Relaxed structures from a DFT study of HfCp(NMe2)3 adsorbed on β-Si3N4(0001) with 6.0 F and 6.0 NH per nm²

They can include metastable forms and reference structures, such as a clean host or a free molecule. Learned potentials proposed many of the starting structures, and made any amorphous part.

A slab (C11F9H50HfN63Si45), relaxed in r2SCAN+rVV10 with the first 60 atoms held:
179
Lattice="13.1581 0 0 -6.5791 11.3953 0 0 0 32" pbc="T T F"
H 10.907 0.976 5
H 6.859 1.361 5
H 1.971 1.461 5
H 4.328 4.775 5
H 0.28 5.159 5
H 8.55 5.26 5
H -2.251 8.573 5
H 6.859 8.957 5
H 1.971 9.058 5
H 4.546 1.866 5.36
H -0.657 2.727 5.36
H 9.268 3.005 5.359
H -2.033 5.664 5.36
H 5.922 6.525 5.36
H 2.689 6.803 5.359
H 4.546 9.463 5.36
H -0.657 10.323 5.36
H -3.89 10.602 5.359
N 8.772 0 6.197
Si 10.487 0.212 6.197
Si 7.731 1.379 6.197
Si 1.52 2.207 6.197
N -0.203 2.392 6.197
N 4.609 2.426 6.197
N 8.752 2.779 6.197
N 2.193 3.798 6.197
Si 3.908 4.011 6.197
Si 1.152 5.177 6.197
Si 8.099 6.006 6.197
N -1.97 6.225 6.197
N 6.376 6.191 6.197
N 2.173 6.577 6.197
N -4.386 7.597 6.197
Si -2.672 7.809 6.197
Si 7.731 8.975 6.197
Si 1.52 9.804 6.197
N -0.203 9.989 6.197
N 4.609 10.023 6.197
N -4.406 10.375 6.197
N 4.386 0 7.649
N 10.985 1.02 7.649
N 1.97 1.372 7.649
N 6.782 1.406 7.649
Si 5.059 1.591 7.649
Si -1.152 2.42 7.649
Si 9.251 3.586 7.649
N -2.193 3.799 7.649
N 4.406 4.818 7.649
N 0.203 5.205 7.649
N 8.549 5.171 7.649
Si -1.52 5.389 7.649
Si 5.427 6.218 7.649
Si 2.672 7.384 7.649
N 4.386 7.597 7.649
N -2.173 8.617 7.649
N 1.97 8.969 7.649
N 6.782 9.003 7.649
Si 5.059 9.188 7.649
Si -1.152 10.017 7.649
Si -3.908 11.183 7.649
N 8.771 -0.001 9.103
Si 10.488 0.202 9.091
Si 7.738 1.385 9.091
Si 1.511 2.211 9.092
N -0.218 2.387 9.104
N 4.621 2.416 9.104
N 8.755 2.793 9.103
N 2.193 3.798 9.105
Si 3.91 4 9.093
Si 1.16 5.184 9.092
Si 8.089 6.01 9.092
N -1.957 6.215 9.104
N 6.36 6.184 9.104
N 2.177 6.592 9.105
N -4.386 7.597 9.103
Si -2.669 7.799 9.093
Si 7.739 8.982 9.091
Si 1.509 9.807 9.093
N -0.22 9.983 9.105
N 4.621 10.013 9.105
N -4.403 10.392 9.106
N 10.949 1.03 10.533
N 1.995 1.399 10.536
N 6.791 1.371 10.533
N 4.37 4.827 10.538
N 0.214 5.168 10.535
N 8.575 5.196 10.535
N -2.21 8.626 10.537
N 1.993 8.994 10.537
N 6.793 8.967 10.533
Si 5.075 1.588 10.572
Si -1.161 2.405 10.569
Si 9.245 3.602 10.569
Si -1.502 5.387 10.57
Si 5.418 6.205 10.572
Si 2.665 7.4 10.572
Si 5.078 9.188 10.572
Si -1.163 10.003 10.573
Si -3.918 11.197 10.576
N 4.383 -0.001 10.677
N -2.192 3.798 10.672
N 4.387 7.598 10.676
N -0.141 2.346 11.946
N 4.61 2.5 11.946
N 8.688 2.743 11.941
N 6.44 6.147 11.946
N -1.966 6.298 11.945
N 2.107 6.543 11.947
N -0.143 9.951 11.948
N 4.619 10.104 11.947
Si 10.462 0.232 11.977
Si 7.73 1.348 11.973
Si 1.547 2.217 11.981
Si 3.884 4.028 11.982
Si 1.146 5.151 11.981
Si 8.127 6.014 11.981
Si -2.692 7.826 11.983
Si 7.725 8.941 11.977
Si 1.543 9.813 11.982
N -4.481 10.342 11.953
N 2.191 3.8 12.137
N -4.384 7.594 12.133
N 2.194 11.392 12.126
H 4.602 1.965 12.808
H -0.616 2.558 12.814
H 9.127 3.025 12.808
H -1.932 5.778 12.813
H 5.978 6.408 12.808
H 2.537 6.834 12.816
H 4.642 9.581 12.814
H -0.606 10.216 12.811
H -4.03 10.62 12.819
F 10.904 1.091 13.246
F 6.78 1.322 13.249
F 6.745 8.884 13.235
F 2.055 1.403 13.251
F 4.343 4.867 13.261
F 0.182 5.128 13.251
F 8.627 5.194 13.255
F -2.234 8.664 13.258
F 2.048 8.997 13.255
H 4.433 0.24 13.937
H 6.621 11.253 14.218
H 5.381 2.52 14.901
H 0.701 3.322 14.988
C -2.223 11.348 15.003
H -0.338 1.315 15.137
H -3.037 10.625 15.084
C -0.117 0.253 15.231
H -1.287 10.824 15.255
H -5.13 9.469 15.365
H 3.2 4.101 15.503
H 5.563 11.153 15.63
N 4.133 1.088 15.868
C 5.258 2 15.863
C 1.152 3.369 15.967
N 1.029 0.029 16.086
H 6.2 1.467 16.054
C 2.471 3.794 16.238
C -5.361 9.998 16.302
H 5.146 2.761 16.636
H 6.887 9.533 16.71
Hf 2.386 1.323 16.906
H -4.544 9.816 17.003
C 0.533 3.034 17.196
H -0.474 2.662 17.32
C 2.672 3.716 17.636
C 1.473 3.25 18.229
H 3.582 3.96 18.166
H 4.938 0.159 18.384
N 2.867 0.328 18.62
C -2.412 11.35 19.128
H 0.837 0.301 19.173
H 1.313 3.078 19.283
H -2.372 10.277 19.374
C 1.82 0.041 19.578
H -4.787 10.365 19.831
H 4.423 0.501 20.049
H 1.953 0.594 20.521

A slab (C11F9H50HfN63Si45), relaxed in r2SCAN+rVV10 with the first 60 atoms held:
179
Lattice="13.1581 0 0 -6.5791 11.3953 0 0 0 32" pbc="T T F"
H 10.907 0.976 5
H 6.859 1.361 5
H 1.971 1.461 5
H 4.328 4.775 5
H 0.28 5.159 5
H 8.55 5.26 5
H -2.251 8.573 5
H 6.859 8.957 5
H 1.971 9.058 5
H 4.546 1.866 5.36
H -0.657 2.727 5.36
H 9.268 3.005 5.359
H -2.033 5.664 5.36
H 5.922 6.525 5.36
H 2.689 6.803 5.359
H 4.546 9.463 5.36
H -0.657 10.323 5.36
H -3.89 10.602 5.359
N 8.772 0 6.197
Si 10.487 0.212 6.197
Si 7.731 1.379 6.197
Si 1.52 2.207 6.197
N -0.203 2.392 6.197
N 4.609 2.426 6.197
N 8.752 2.779 6.197
N 2.193 3.798 6.197
Si 3.908 4.011 6.197
Si 1.152 5.177 6.197
Si 8.099 6.006 6.197
N -1.97 6.225 6.197
N 6.376 6.191 6.197
N 2.173 6.577 6.197
N -4.386 7.597 6.197
Si -2.672 7.809 6.197
Si 7.731 8.975 6.197
Si 1.52 9.804 6.197
N -0.203 9.989 6.197
N 4.609 10.023 6.197
N -4.406 10.375 6.197
N 4.386 0 7.649
N 10.985 1.02 7.649
N 1.97 1.372 7.649
N 6.782 1.406 7.649
Si 5.059 1.591 7.649
Si -1.152 2.42 7.649
Si 9.251 3.586 7.649
N -2.193 3.799 7.649
N 4.406 4.818 7.649
N 0.203 5.205 7.649
N 8.549 5.171 7.649
Si -1.52 5.389 7.649
Si 5.427 6.218 7.649
Si 2.672 7.384 7.649
N 4.386 7.597 7.649
N -2.173 8.617 7.649
N 1.97 8.969 7.649
N 6.782 9.003 7.649
Si 5.059 9.188 7.649
Si -1.152 10.017 7.649
Si -3.908 11.183 7.649
N 8.773 0 9.103
Si 10.489 0.203 9.093
Si 7.74 1.385 9.09
Si 1.508 2.21 9.093
N -0.22 2.387 9.106
N 4.62 2.416 9.105
N 8.755 2.794 9.106
N 2.192 3.798 9.103
Si 3.908 4 9.091
Si 1.159 5.184 9.091
Si 8.09 6.009 9.092
N -1.958 6.214 9.104
N 6.362 6.185 9.104
N 2.177 6.592 9.103
N -4.386 7.597 9.105
Si -2.669 7.799 9.093
Si 7.739 8.982 9.092
Si 1.51 9.808 9.092
N -0.219 9.983 9.104
N 4.622 10.013 9.105
N -4.402 10.391 9.105
N 10.948 1.029 10.538
N 1.993 1.397 10.537
N 6.793 1.368 10.53
N 4.369 4.829 10.533
N 0.211 5.17 10.534
N 8.574 5.197 10.536
N -2.209 8.626 10.538
N 1.997 8.994 10.535
N 6.793 8.967 10.536
Si 5.077 1.59 10.572
Si -1.164 2.407 10.574
Si 9.239 3.599 10.577
Si -1.505 5.387 10.572
Si 5.418 6.204 10.569
Si 2.667 7.4 10.568
Si 5.077 9.186 10.571
Si -1.162 10.003 10.572
Si -3.914 11.199 10.572
N 4.387 0.001 10.677
N 10.961 3.798 10.678
N 4.388 7.597 10.672
N -0.143 2.354 11.949
N 4.619 2.507 11.947
N 6.438 6.144 11.946
N -1.97 6.299 11.945
N 2.11 6.542 11.94
N -0.139 9.943 11.945
N 4.615 10.097 11.946
N -4.473 10.342 11.947
Si 10.466 0.229 11.983
Si 7.723 1.34 11.975
Si 1.543 2.217 11.982
N 8.673 2.743 11.954
Si 3.882 4.031 11.976
Si 1.151 5.148 11.974
Si 8.126 6.016 11.98
Si -2.696 7.827 11.982
Si 7.725 8.949 11.981
Si 1.548 9.81 11.981
N 2.193 3.796 12.125
N 8.769 7.599 12.137
N 2.195 11.391 12.132
H 4.647 1.986 12.814
H -0.606 2.619 12.811
H 9.121 3.022 12.821
H -1.986 5.762 12.805
H 5.963 6.359 12.813
H 2.548 6.824 12.808
H 4.647 9.576 12.814
H -0.601 10.203 12.808
H -4.042 10.633 12.816
F 6.736 1.273 13.227
F 4.325 4.89 13.246
F 8.637 5.2 13.248
F 10.922 1.069 13.258
F 2.048 1.4 13.255
F 0.204 5.125 13.252
F -2.239 8.668 13.26
F 6.763 8.927 13.252
F 2.048 8.992 13.254
H -2.114 4.063 13.95
H 6.656 3.616 14.142
H -1.27 6.437 14.812
C -2.153 3.828 15.03
H 7.142 7.05 15.001
H 6.202 5 15.133
H 8.182 1.843 15.231
H 10.247 3.051 15.159
C 6.483 3.949 15.174
H -1.178 3.386 15.292
H -3.559 7.943 15.525
H 5.614 3.387 15.552
N -2.447 4.987 15.843
C -1.378 5.962 15.799
N 7.643 3.748 16.015
H -0.409 5.497 16.029
C 7.596 7.092 15.978
C 7.902 2.326 16.18
C -4.266 7.578 16.255
H 7.007 1.8 16.547
H -1.546 6.756 16.527
H 8.711 2.159 16.894
Hf 8.941 5.088 16.863
C 7.004 6.688 17.199
H 6.02 6.259 17.317
C -4.051 7.471 17.649
C 7.937 6.924 18.234
H -3.152 7.747 18.181
H -1.608 4.05 18.325
N 9.47 4.056 18.54
C 10.789 3.76 19.051
H 7.442 3.859 19.065
H 10.906 2.685 19.258
H 7.793 6.713 19.283
C 8.437 3.653 19.472
H 8.486 2.574 19.682
H -2.164 4.29 19.995
H 8.521 4.176 20.439

A slab (C11F9H50HfN63Si45), relaxed in r2SCAN+rVV10 with the first 60 atoms held:
179
Lattice="13.1581 0 0 -6.5791 11.3953 0 0 0 32" pbc="T T F"
H 10.907 0.976 5
H 6.859 1.361 5
H 1.971 1.461 5
H 4.328 4.775 5
H 0.28 5.159 5
H 8.55 5.26 5
H -2.251 8.573 5
H 6.859 8.957 5
H 1.971 9.058 5
H 4.546 1.866 5.36
H -0.657 2.727 5.36
H 9.268 3.005 5.359
H -2.033 5.664 5.36
H 5.922 6.525 5.36
H 2.689 6.803 5.359
H 4.546 9.463 5.36
H -0.657 10.323 5.36
H -3.89 10.602 5.359
N 8.772 0 6.197
Si 10.487 0.212 6.197
Si 7.731 1.379 6.197
Si 1.52 2.207 6.197
N -0.203 2.392 6.197
N 4.609 2.426 6.197
N 8.752 2.779 6.197
N 2.193 3.798 6.197
Si 3.908 4.011 6.197
Si 1.152 5.177 6.197
Si 8.099 6.006 6.197
N -1.97 6.225 6.197
N 6.376 6.191 6.197
N 2.173 6.577 6.197
N -4.386 7.597 6.197
Si -2.672 7.809 6.197
Si 7.731 8.975 6.197
Si 1.52 9.804 6.197
N -0.203 9.989 6.197
N 4.609 10.023 6.197
N -4.406 10.375 6.197
N 4.386 0 7.649
N 10.985 1.02 7.649
N 1.97 1.372 7.649
N 6.782 1.406 7.649
Si 5.059 1.591 7.649
Si -1.152 2.42 7.649
Si 9.251 3.586 7.649
N -2.193 3.799 7.649
N 4.406 4.818 7.649
N 0.203 5.205 7.649
N 8.549 5.171 7.649
Si -1.52 5.389 7.649
Si 5.427 6.218 7.649
Si 2.672 7.384 7.649
N 4.386 7.597 7.649
N -2.173 8.617 7.649
N 1.97 8.969 7.649
N 6.782 9.003 7.649
Si 5.059 9.188 7.649
Si -1.152 10.017 7.649
Si -3.908 11.183 7.649
N 8.773 0 9.105
Si 10.489 0.202 9.092
Si 7.74 1.385 9.09
Si 1.509 2.211 9.093
N -0.22 2.387 9.105
N 4.621 2.416 9.104
N 8.756 2.793 9.104
N 2.192 3.798 9.103
Si 3.908 4.001 9.092
Si 1.159 5.184 9.093
Si 8.089 6.01 9.089
N -1.958 6.214 9.104
N 6.361 6.185 9.104
N 2.176 6.592 9.104
N -4.386 7.597 9.103
Si -2.669 7.799 9.093
Si 7.739 8.982 9.092
Si 1.51 9.807 9.093
N -0.218 9.985 9.105
N 4.622 10.012 9.105
N -4.403 10.392 9.105
N 10.951 1.026 10.537
N 1.992 1.399 10.539
N 6.793 1.375 10.533
N 4.369 4.827 10.535
N 0.213 5.171 10.537
N 8.577 5.196 10.528
N -2.209 8.628 10.536
N 1.996 8.994 10.536
N 6.794 8.966 10.537
Si 5.076 1.593 10.573
Si -1.162 2.406 10.573
Si 9.244 3.601 10.571
Si -1.503 5.388 10.572
Si 5.418 6.201 10.572
Si 2.667 7.399 10.57
Si 5.077 9.181 10.569
Si -1.163 10.005 10.571
Si -3.915 11.2 10.572
N 4.386 0.003 10.676
N 10.964 3.798 10.676
N 4.388 7.594 10.672
N 4.614 2.507 11.948
N 6.443 6.14 11.946
N -1.964 6.302 11.945
N 2.11 6.543 11.945
N -0.14 9.95 11.945
N 4.612 10.089 11.945
N -4.473 10.342 11.946
Si 10.468 0.223 11.979
Si 7.728 1.344 11.974
Si 1.543 2.22 11.984
N -0.144 2.356 11.95
N 8.687 2.741 11.951
Si 3.881 4.034 11.982
Si 1.147 5.152 11.983
Si 8.131 6.017 11.97
Si -2.691 7.829 11.982
Si 7.727 8.947 11.982
Si 1.547 9.811 11.982
N 2.19 3.799 12.133
N -4.385 7.598 12.133
N 2.196 11.392 12.136
H 4.625 1.981 12.813
H -0.609 2.626 12.81
H 9.189 2.982 12.799
H -1.944 5.777 12.812
H 5.974 6.34 12.822
H 2.559 6.819 12.81
H 4.639 9.566 12.811
H -0.606 10.187 12.812
H -4.037 10.63 12.813
F 6.749 1.311 13.236
F 4.333 4.891 13.246
F 8.652 5.191 13.228
F 10.935 1.057 13.254
F 2.048 1.4 13.255
F 0.192 5.136 13.258
F -2.236 8.676 13.254
F 6.771 8.922 13.259
F 2.044 8.995 13.258
H -2.271 3.937 14.085
H 6.963 3.661 14.247
H -2.976 6.273 14.943
H 8.511 1.575 14.982
C 10.998 3.682 15.161
C 6.711 3.982 15.247
H 10.838 2.608 15.263
H 7.385 6.109 15.266
H -1.11 3.898 15.418
H 9.62 0.358 15.613
C 8.706 0.927 15.841
C 6.915 5.282 15.777
H 7.874 0.206 15.901
C -2.809 5.841 15.945
N 10.082 4.421 15.99
H 5.831 2.15 16.156
C 6.103 3.191 16.249
H -1.769 6.063 16.228
H -3.459 6.383 16.64
Hf 8.459 3.702 17.023
N 8.85 1.704 17.052
C 6.446 5.287 17.107
C 5.951 3.993 17.404
H 6.481 6.126 17.785
H 10.052 0.291 18.061
C 9.118 0.857 18.194
H 8.314 0.121 18.349
H 5.533 3.67 18.346
H 10.819 3.713 18.525
N 8.824 4.272 18.945
H 9.207 1.455 19.101
C 10.221 4.136 19.337
H -2.497 5.109 19.604
H 7.004 4.913 19.774
C 8.056 4.822 20.037
H 10.326 3.476 20.21
H 8.424 5.819 20.327
H 8.125 4.187 20.932

A slab (C11F9H50HfN63Si45), relaxed in r2SCAN+rVV10 with the first 60 atoms held:
179
Lattice="13.1581 0 0 -6.5791 11.3953 0 0 0 32" pbc="T T F"
H 10.907 0.976 5
H 6.859 1.361 5
H 1.971 1.461 5
H 4.328 4.775 5
H 0.28 5.159 5
H 8.55 5.26 5
H -2.251 8.573 5
H 6.859 8.957 5
H 1.971 9.058 5
H 4.546 1.866 5.36
H -0.657 2.727 5.36
H 9.268 3.005 5.359
H -2.033 5.664 5.36
H 5.922 6.525 5.36
H 2.689 6.803 5.359
H 4.546 9.463 5.36
H -0.657 10.323 5.36
H -3.89 10.602 5.359
N 8.772 0 6.197
Si 10.487 0.212 6.197
Si 7.731 1.379 6.197
Si 1.52 2.207 6.197
N -0.203 2.392 6.197
N 4.609 2.426 6.197
N 8.752 2.779 6.197
N 2.193 3.798 6.197
Si 3.908 4.011 6.197
Si 1.152 5.177 6.197
Si 8.099 6.006 6.197
N -1.97 6.225 6.197
N 6.376 6.191 6.197
N 2.173 6.577 6.197
N -4.386 7.597 6.197
Si -2.672 7.809 6.197
Si 7.731 8.975 6.197
Si 1.52 9.804 6.197
N -0.203 9.989 6.197
N 4.609 10.023 6.197
N -4.406 10.375 6.197
N 4.386 0 7.649
N 10.985 1.02 7.649
N 1.97 1.372 7.649
N 6.782 1.406 7.649
Si 5.059 1.591 7.649
Si -1.152 2.42 7.649
Si 9.251 3.586 7.649
N -2.193 3.799 7.649
N 4.406 4.818 7.649
N 0.203 5.205 7.649
N 8.549 5.171 7.649
Si -1.52 5.389 7.649
Si 5.427 6.218 7.649
Si 2.672 7.384 7.649
N 4.386 7.597 7.649
N -2.173 8.617 7.649
N 1.97 8.969 7.649
N 6.782 9.003 7.649
Si 5.059 9.188 7.649
Si -1.152 10.017 7.649
Si -3.908 11.183 7.649
N 8.772 0.001 9.104
Si 10.489 0.202 9.093
Si 7.739 1.386 9.093
Si 1.51 2.21 9.092
N -0.218 2.386 9.104
N 4.622 2.416 9.105
N 8.756 2.795 9.105
N 2.193 3.798 9.104
Si 3.909 4 9.093
Si 1.16 5.183 9.089
Si 8.089 6.009 9.093
N -1.959 6.213 9.104
N 6.36 6.185 9.104
N 2.176 6.592 9.104
N -4.386 7.596 9.105
Si -2.669 7.798 9.091
Si 7.739 8.982 9.092
Si 1.51 9.808 9.092
N -0.218 9.984 9.104
N 4.621 10.013 9.103
N -4.402 10.39 9.104
N 10.951 1.027 10.537
N 1.998 1.398 10.535
N 6.795 1.375 10.539
N 4.369 4.827 10.537
N 0.212 5.168 10.53
N 8.571 5.196 10.539
N -2.205 8.622 10.536
N 1.994 8.996 10.535
N 6.792 8.968 10.536
Si 5.078 1.589 10.572
Si -1.161 2.405 10.571
Si 9.244 3.602 10.573
Si -1.504 5.386 10.572
Si 5.414 6.205 10.569
Si 2.663 7.401 10.571
Si 5.075 9.184 10.569
Si -1.16 10.002 10.572
Si -3.912 11.199 10.57
N 4.389 -0.001 10.675
N -2.193 3.798 10.674
N 4.383 7.596 10.669
N -0.139 2.347 11.944
N 4.613 2.501 11.946
N 6.433 6.156 11.944
N -1.97 6.295 11.95
N 2.101 6.544 11.945
N -0.137 9.947 11.947
N 4.61 10.091 11.943
N -4.47 10.34 11.944
Si 10.468 0.225 11.981
Si 7.731 1.353 11.984
Si 1.547 2.215 11.981
N 8.694 2.745 11.951
Si 3.885 4.029 11.982
Si 1.147 5.147 11.971
Si 8.118 6.018 11.981
Si -2.697 7.825 11.977
Si 7.725 8.948 11.982
Si 1.551 9.816 11.981
N 8.774 0.001 12.134
N 2.192 3.798 12.134
N 8.77 7.597 12.135
H 4.641 1.979 12.813
H -0.605 2.583 12.813
H 9.159 3.012 12.811
H -1.994 5.751 12.806
H 5.966 6.393 12.811
H 2.51 6.849 12.821
H 4.63 9.566 12.809
H -0.599 10.21 12.809
H -4.037 10.629 12.812
F 0.178 5.122 13.234
F -2.229 8.679 13.243
F 2.058 8.995 13.249
F 10.937 1.055 13.257
F 6.768 1.326 13.255
F 2.053 1.397 13.253
F 4.343 4.868 13.259
F 8.603 5.201 13.26
F 6.77 8.927 13.258
H -1.899 3.801 13.961
H -0.209 7.386 14.477
H 0.413 3.09 14.867
C 10.929 3.79 15.019
H 10.141 4.535 15.125
H 10.496 2.792 15.195
H 1.628 5.584 15.252
H 9.001 7.109 15.485
C 0.225 7.308 15.464
H -2.643 8.012 15.554
C -0.102 3.071 15.842
N -1.148 4.067 15.93
C 1.201 6.361 15.869
H -0.497 2.054 15.983
C -3.387 7.507 16.166
H 0.658 3.238 16.612
C -0.082 8.117 16.58
H -0.797 8.925 16.604
H -3.881 8.26 16.799
N -2.792 6.45 16.954
H 8.578 5.322 17.058
Hf -0.886 5.735 17.085
C 1.49 6.588 17.235
C 9.34 5.764 17.72
C 0.692 7.672 17.675
H 2.179 6.017 17.839
H -1.813 3.204 18.328
H 9.764 4.959 18.324
H 8.819 6.451 18.404
H 0.672 8.089 18.671
N -0.609 4.835 18.914
C -1.271 3.571 19.202
H -0.543 2.8 19.495
H 0.689 6.174 19.895
H -1.985 3.668 20.035
C 0.164 5.237 20.071
H 0.909 4.472 20.338
H -0.478 5.375 20.954
